Relaxed point defects in WS2 (P63/mmc)

Each is one defect in a periodic cell, named by the atoms that it adds and removes. Nearby atoms may have rearranged, and its site needn't be the most stable one. Unless it was free, the lattice is the bulk crystal's, which may come from another functional.

One interstitial Fe atom (FeS76W38, charge -2), relaxed in r2SCAN+rVV10:
115
Lattice="-11.0948 -8.2358 0 -12.6798 5.4905 0 -6.3399 0 -12.4916" pbc="T T T"
Fe -26.944 -0.915 -11.944
S -15.884 -7.342 -11.025
S -14.261 -4.534 -11.023
S -25.32 -1.85 -11.021
S -23.775 -4.576 -10.929
S -20.603 -4.574 -10.931
S -17.431 -4.574 -10.943
S -22.188 -1.825 -10.928
S -19.016 -1.829 -10.931
S -15.848 -1.833 -10.928
S -12.672 -1.833 -10.929
S -9.506 -1.828 -10.93
S -23.773 0.916 -10.941
S -20.603 0.917 -10.931
S -17.431 0.916 -10.931
S -14.261 0.914 -10.931
S -11.09 0.917 -10.934
S -7.919 0.92 -10.928
S -19.012 3.66 -10.928
S -15.847 3.662 -10.941
W -17.426 -6.391 -9.368
W -14.261 -6.406 -9.376
W -25.367 -3.661 -9.367
W -22.189 -3.659 -9.372
W -19.018 -3.659 -9.374
W -15.854 -3.67 -9.366
W -12.67 -3.667 -9.367
W -23.776 -0.902 -9.366
W -20.599 -0.914 -9.369
W -17.431 -0.913 -9.369
W -14.26 -0.917 -9.373
W -11.091 -0.91 -9.368
W -7.919 -0.914 -9.372
W -22.186 1.832 -9.372
W -19.017 1.83 -9.368
W -15.846 1.829 -9.373
W -12.674 1.829 -9.369
W -9.508 1.831 -9.369
W -17.421 4.575 -9.366
S -15.837 -7.313 -7.815
S -20.601 -4.573 -7.811
S -17.434 -4.571 -7.81
S -14.262 -4.587 -7.816
S -11.089 -4.572 -7.809
S -25.367 -1.824 -7.816
S -22.188 -1.83 -7.81
S -19.015 -1.832 -7.81
S -15.843 -1.83 -7.811
S -12.677 -1.83 -7.809
S -9.505 -1.829 -7.811
S -20.603 0.916 -7.809
S -17.429 0.917 -7.809
S -14.261 0.915 -7.812
S -11.091 0.918 -7.807
S -7.919 0.915 -7.811
S -19.016 3.662 -7.809
S -15.847 3.657 -7.809
S -12.677 3.663 -7.81
S -17.437 -6.406 -4.69
S -14.27 -6.403 -4.689
S -11.106 -6.401 -4.701
S -22.193 -3.667 -4.701
S -19.021 -3.666 -4.699
S -15.854 -3.659 -4.688
S -12.682 -3.66 -4.687
S -9.52 -3.655 -4.701
S -20.608 -0.914 -4.688
S -17.432 -0.912 -4.698
S -14.266 -0.914 -4.69
S -11.1 -0.913 -4.69
S -7.928 -0.915 -4.689
S -4.756 -0.912 -4.689
S -19.016 1.837 -4.701
S -15.853 1.831 -4.688
S -12.684 1.83 -4.689
S -9.513 1.832 -4.689
S -14.267 4.578 -4.69
W -12.683 -7.316 -3.131
W -20.607 -4.566 -3.133
W -17.441 -4.576 -3.13
W -14.269 -4.575 -3.127
W -11.091 -4.579 -3.132
W -7.927 -4.563 -3.145
W -22.202 -1.834 -3.144
W -19.015 -1.834 -3.142
W -15.852 -1.825 -3.13
W -12.683 -1.828 -3.127
W -9.515 -1.831 -3.131
W -6.341 -1.831 -3.13
W -17.445 0.913 -3.132
W -14.268 0.915 -3.127
W -11.098 0.916 -3.128
W -7.927 0.916 -3.128
W -4.758 0.917 -3.127
W -15.851 3.663 -3.129
W -12.679 3.662 -3.131
S -14.266 -6.404 -1.566
S -11.09 -6.41 -1.57
S -22.191 -3.65 -1.571
S -19.022 -3.651 -1.57
S -15.856 -3.658 -1.569
S -12.678 -3.662 -1.569
S -9.505 -3.664 -1.571
S -6.351 -3.664 -1.57
S -17.445 -0.918 -1.57
S -14.269 -0.914 -1.564
S -11.096 -0.915 -1.567
S -7.928 -0.917 -1.568
S -4.757 -0.915 -1.566
S -15.857 1.829 -1.569
S -12.682 1.833 -1.567
S -9.513 1.837 -1.569
S -6.344 1.832 -1.565
S -14.264 4.578 -1.568
S -20.61 -0.914 -1.53

One interstitial Fe atom (FeS76W38, charge -1, atomic moments summing to 1 μB), loosely relaxed in r2SCAN+rVV10:
115
Lattice="-11.0948 -8.2358 0 -12.6798 5.4905 0 -6.3399 0 -12.4916" pbc="T T T"
Fe -26.958 -0.919 -11.963
S -15.875 -7.332 -10.967
S -14.267 -4.565 -10.954
S -25.351 -1.835 -10.957
S -23.782 -4.576 -10.921
S -20.607 -4.579 -10.925
S -17.432 -4.579 -10.926
S -22.193 -1.832 -10.922
S -19.021 -1.833 -10.926
S -15.856 -1.832 -10.921
S -12.684 -1.831 -10.923
S -9.516 -1.832 -10.924
S -23.786 0.91 -10.926
S -20.613 0.912 -10.927
S -17.44 0.918 -10.926
S -14.271 0.917 -10.924
S -11.099 0.914 -10.927
S -7.929 0.915 -10.922
S -19.023 3.658 -10.921
S -15.855 3.668 -10.925
W -17.441 -6.402 -9.352
W -22.191 -3.664 -9.363
W -19.022 -3.662 -9.365
W -12.679 -3.66 -9.355
W -23.775 -0.913 -9.355
W -20.606 -0.918 -9.363
W -17.439 -0.91 -9.362
W -14.269 -0.913 -9.363
W -11.1 -0.914 -9.361
W -7.931 -0.918 -9.362
W -22.196 1.828 -9.364
W -19.029 1.827 -9.362
W -15.855 1.831 -9.364
W -12.681 1.828 -9.362
W -9.515 1.827 -9.361
W -14.265 -6.408 -9.307
W -25.366 -3.666 -9.348
W -15.86 -3.659 -9.349
W -17.439 4.571 -9.35
S -15.864 -7.327 -7.788
S -20.605 -4.579 -7.801
S -17.442 -4.575 -7.794
S -14.27 -4.565 -7.789
S -11.098 -4.576 -7.796
S -25.352 -1.839 -7.787
S -22.187 -1.837 -7.799
S -19.021 -1.833 -7.801
S -15.854 -1.821 -7.798
S -12.687 -1.823 -7.797
S -9.517 -1.834 -7.801
S -20.613 0.911 -7.801
S -17.44 0.918 -7.8
S -14.27 0.918 -7.801
S -11.099 0.914 -7.799
S -7.935 0.908 -7.797
S -19.032 3.654 -7.797
S -15.854 3.656 -7.793
S -12.676 3.655 -7.797
S -17.431 -6.404 -4.685
S -14.263 -6.4 -4.686
S -11.1 -6.397 -4.698
S -22.186 -3.667 -4.698
S -19.014 -3.667 -4.698
S -15.847 -3.656 -4.685
S -12.676 -3.656 -4.684
S -9.515 -3.651 -4.698
S -20.601 -0.911 -4.687
S -17.421 -0.907 -4.698
S -14.258 -0.911 -4.685
S -11.093 -0.91 -4.685
S -7.921 -0.912 -4.686
S -4.748 -0.91 -4.685
S -19.007 1.841 -4.699
S -15.844 1.835 -4.685
S -12.676 1.832 -4.685
S -9.506 1.833 -4.685
S -14.26 4.58 -4.686
W -12.677 -7.316 -3.127
W -20.601 -4.568 -3.129
W -17.433 -4.575 -3.125
W -14.262 -4.572 -3.123
W -11.087 -4.575 -3.128
W -7.92 -4.556 -3.146
W -22.2 -1.835 -3.145
W -19.002 -1.835 -3.145
W -15.845 -1.825 -3.126
W -12.676 -1.827 -3.121
W -9.508 -1.828 -3.126
W -6.335 -1.827 -3.126
W -17.436 0.916 -3.129
W -14.262 0.917 -3.122
W -11.091 0.918 -3.122
W -7.922 0.917 -3.122
W -4.752 0.919 -3.122
W -15.845 3.664 -3.123
W -12.675 3.663 -3.126
S -14.26 -6.402 -1.56
S -11.085 -6.407 -1.566
S -15.848 -3.655 -1.562
S -12.672 -3.659 -1.561
S -9.499 -3.66 -1.567
S -6.342 -3.66 -1.566
S -22.185 -3.649 -1.567
S -19.014 -3.65 -1.566
S -20.601 -0.911 -1.569
S -17.436 -0.915 -1.566
S -14.261 -0.912 -1.559
S -11.089 -0.912 -1.559
S -7.921 -0.914 -1.562
S -4.751 -0.912 -1.561
S -15.849 1.832 -1.562
S -12.676 1.835 -1.56
S -9.505 1.839 -1.562
S -6.336 1.834 -1.559
S -14.258 4.58 -1.562

One interstitial Fe atom (FeS36W18, charge +2, atomic moments summing to 3.8 μB), relaxed in HSE06:
55
Lattice="9.5099 0 0 4.7549 8.2358 0 0 0 12.4916" pbc="T T T"
Fe 3.204 1.837 0.396
S 1.53 0.879 1.687
S 4.822 0.887 1.696
S 7.93 0.922 1.667
S 3.182 3.731 1.692
S 6.353 3.665 1.659
S 9.512 3.666 1.654
S 4.766 6.403 1.668
S 7.933 6.402 1.655
S 11.101 6.408 1.658
W 3.17 1.827 3.222
W 6.358 1.846 3.214
W 9.498 1.842 3.211
W 4.781 4.576 3.214
W 7.929 4.574 3.195
W 11.077 4.581 3.207
W 6.349 7.298 3.212
W 9.509 7.295 3.209
W 12.681 7.317 3.201
S 1.587 0.913 4.745
S 4.765 0.913 4.743
S 7.933 0.914 4.749
S 3.175 3.667 4.742
S 4.76 6.407 4.749
S 11.103 6.406 4.748
S 6.36 3.669 4.756
S 9.51 3.668 4.752
S 7.933 6.397 4.753
S 3.161 1.829 7.745
S 6.353 1.835 7.746
S 9.48 1.832 7.747
S 4.764 4.589 7.746
S 11.07 4.589 7.745
S 6.325 7.298 7.747
S 9.507 7.298 7.745
S 7.918 4.575 7.77
S 12.67 7.318 7.769
W 1.542 0.894 9.26
W 4.789 0.895 9.259
W 7.92 0.919 9.305
W 3.166 3.708 9.259
W 6.334 3.661 9.301
W 9.51 3.66 9.3
W 4.753 6.405 9.305
W 7.921 6.413 9.3
W 11.087 6.405 9.305
S 3.16 1.829 10.674
S 6.328 1.825 10.836
S 9.504 1.823 10.836
S 4.742 4.572 10.837
S 7.918 4.574 10.84
S 11.09 4.573 10.839
S 6.329 7.322 10.836
S 9.503 7.322 10.839
S 12.67 7.317 10.847

One interstitial Fe atom (FeS36W18, charge +1, atomic moments summing to 2.8 μB), loosely relaxed in HSE06:
55
Lattice="9.5099 0 0 4.7549 8.2358 0 0 0 12.4916" pbc="T T T"
Fe 3.173 1.839 0.401
S 1.544 0.897 1.687
S 4.797 0.9 1.686
S 7.926 0.926 1.655
S 3.173 3.711 1.686
S 6.344 3.668 1.653
S 9.512 3.668 1.651
S 4.76 6.409 1.655
S 7.928 6.411 1.651
S 11.094 6.41 1.653
W 3.166 1.83 3.229
W 6.35 1.843 3.204
W 9.493 1.842 3.204
W 4.767 4.583 3.204
W 7.924 4.579 3.188
W 11.079 4.584 3.203
W 6.339 7.306 3.203
W 9.507 7.307 3.203
W 12.676 7.322 3.192
S 1.577 0.915 4.742
S 4.765 0.916 4.742
S 7.926 0.915 4.741
S 3.172 3.674 4.742
S 6.353 3.672 4.742
S 9.504 3.671 4.742
S 4.752 6.412 4.741
S 7.927 6.403 4.742
S 11.1 6.413 4.741
S 3.168 1.824 7.745
S 6.357 1.831 7.753
S 9.489 1.829 7.754
S 4.769 4.582 7.753
S 7.924 4.57 7.773
S 11.077 4.582 7.752
S 6.333 7.295 7.753
S 9.511 7.295 7.752
S 12.677 7.314 7.774
W 1.561 0.897 9.267
W 4.784 0.896 9.266
W 7.927 0.915 9.309
W 3.172 3.69 9.266
W 6.341 3.657 9.306
W 9.515 3.656 9.305
W 4.76 6.401 9.309
W 7.927 6.407 9.305
W 11.094 6.401 9.308
S 3.168 1.824 10.716
S 6.33 1.818 10.84
S 9.516 1.818 10.84
S 4.745 4.564 10.84
S 7.924 4.57 10.847
S 11.1 4.565 10.841
S 6.337 7.323 10.84
S 9.509 7.322 10.841
S 12.676 7.313 10.85

One interstitial Fe atom (FeS36W18, atomic moments summing to 2 μB), loosely relaxed in HSE06:
55
Lattice="9.5099 0 0 4.7549 8.2358 0 0 0 12.4916" pbc="T T T"
Fe 3.097 1.788 0.462
S 1.46 0.846 1.578
S 4.791 0.902 1.638
S 7.911 0.913 1.635
S 3.174 3.695 1.638
S 6.332 3.657 1.633
S 9.492 3.656 1.625
S 4.741 6.395 1.634
S 7.913 6.393 1.624
S 11.077 6.395 1.641
W 3.171 1.829 3.174
W 6.333 1.829 3.18
W 9.474 1.836 3.183
W 4.749 4.567 3.178
W 7.911 4.567 3.171
W 11.065 4.553 3.183
W 6.327 7.286 3.178
W 9.479 7.305 3.183
W 12.664 7.312 3.169
S 1.585 0.914 4.7
S 4.742 0.909 4.716
S 7.912 0.904 4.721
S 3.158 3.651 4.716
S 6.336 3.659 4.721
S 9.486 3.659 4.723
S 4.74 6.401 4.717
S 7.913 6.389 4.721
S 11.077 6.396 4.709
S 3.187 1.84 7.778
S 6.371 1.844 7.777
S 9.516 1.841 7.781
S 4.784 4.593 7.778
S 7.943 4.585 7.793
S 11.098 4.592 7.777
S 6.354 7.32 7.78
S 9.528 7.315 7.776
S 12.696 7.329 7.793
W 1.59 0.919 9.306
W 4.797 0.914 9.299
W 7.945 0.93 9.331
W 3.191 3.698 9.301
W 6.359 3.671 9.329
W 9.533 3.67 9.328
W 4.778 6.417 9.33
W 7.946 6.423 9.327
W 11.112 6.417 9.328
S 3.201 1.847 10.791
S 6.348 1.834 10.866
S 9.532 1.833 10.869
S 4.765 4.581 10.866
S 7.941 4.584 10.869
S 11.116 4.582 10.865
S 6.355 7.336 10.867
S 9.528 7.335 10.865
S 12.695 7.328 10.871

One interstitial Fe atom (FeS36W18, charge -1, atomic moments summing to 1.2 μB), loosely relaxed in HSE06:
55
Lattice="9.5099 0 0 4.7549 8.2358 0 0 0 12.4916" pbc="T T T"
Fe 3.125 1.853 0.484
S 1.501 0.846 1.555
S 4.79 0.911 1.614
S 7.923 0.921 1.626
S 3.197 3.741 1.591
S 6.346 3.667 1.619
S 9.5 3.665 1.605
S 4.757 6.402 1.624
S 7.928 6.4 1.611
S 11.086 6.405 1.633
W 3.178 1.834 3.164
W 6.344 1.847 3.17
W 9.497 1.848 3.167
W 4.772 4.581 3.175
W 7.924 4.576 3.161
W 11.075 4.557 3.168
W 6.344 7.294 3.168
W 9.488 7.313 3.173
W 12.679 7.315 3.157
S 1.596 0.922 4.693
S 4.753 0.92 4.704
S 7.931 0.915 4.702
S 3.171 3.657 4.705
S 6.352 3.667 4.715
S 9.499 3.662 4.709
S 4.756 6.413 4.711
S 7.924 6.397 4.712
S 11.088 6.4 4.696
S 3.172 1.826 7.789
S 6.355 1.836 7.79
S 9.499 1.832 7.788
S 4.768 4.578 7.787
S 7.93 4.575 7.809
S 11.086 4.583 7.788
S 6.337 7.304 7.784
S 9.512 7.307 7.79
S 12.681 7.318 7.805
W 1.571 0.9 9.31
W 4.78 0.904 9.318
W 7.931 0.92 9.342
W 3.175 3.683 9.31
W 6.343 3.662 9.341
W 9.523 3.657 9.338
W 4.765 6.403 9.34
W 7.927 6.418 9.34
W 11.095 6.406 9.338
S 3.179 1.819 10.836
S 6.334 1.825 10.879
S 9.52 1.819 10.879
S 4.746 4.565 10.879
S 7.929 4.575 10.879
S 11.106 4.572 10.876
S 6.339 7.331 10.883
S 9.513 7.325 10.881
S 12.68 7.316 10.881

One interstitial Fe atom (FeS36W18, charge -2), loosely relaxed in HSE06:
55
Lattice="9.5099 0 0 4.7549 8.2358 0 0 0 12.4916" pbc="T T T"
Fe 3.162 1.823 0.567
S 1.542 0.893 1.496
S 4.795 0.907 1.499
S 3.183 3.694 1.497
S 7.925 0.928 1.594
S 6.342 3.661 1.58
S 9.516 3.661 1.578
S 4.763 6.4 1.592
S 7.929 6.409 1.578
S 11.097 6.405 1.594
W 3.166 1.825 3.109
W 6.336 1.842 3.134
W 9.507 1.84 3.134
W 4.763 4.563 3.133
W 7.925 4.574 3.122
W 11.089 4.561 3.129
W 6.349 7.311 3.132
W 9.497 7.316 3.13
W 12.68 7.318 3.121
S 1.6 0.923 4.657
S 4.741 0.922 4.656
S 7.925 0.912 4.668
S 3.171 3.643 4.657
S 6.349 3.665 4.671
S 9.508 3.663 4.668
S 4.755 6.407 4.667
S 7.927 6.403 4.666
S 11.099 6.407 4.661
S 3.168 1.832 7.841
S 6.34 1.835 7.827
S 9.504 1.832 7.826
S 4.759 4.573 7.829
S 7.926 4.575 7.839
S 11.088 4.575 7.83
S 6.337 7.315 7.825
S 9.507 7.317 7.828
S 12.677 7.32 7.834
W 1.582 0.914 9.366
W 4.759 0.915 9.368
W 7.925 0.923 9.372
W 3.17 3.668 9.371
W 6.34 3.661 9.373
W 9.518 3.657 9.375
W 4.762 6.406 9.371
W 7.925 6.418 9.373
W 11.092 6.406 9.368
S 6.328 1.826 10.914
S 9.517 1.82 10.917
S 4.748 4.57 10.914
S 7.925 4.576 10.912
S 11.098 4.573 10.915
S 6.336 7.33 10.916
S 9.509 7.327 10.913
S 12.677 7.319 10.909
S 3.16 1.828 10.981
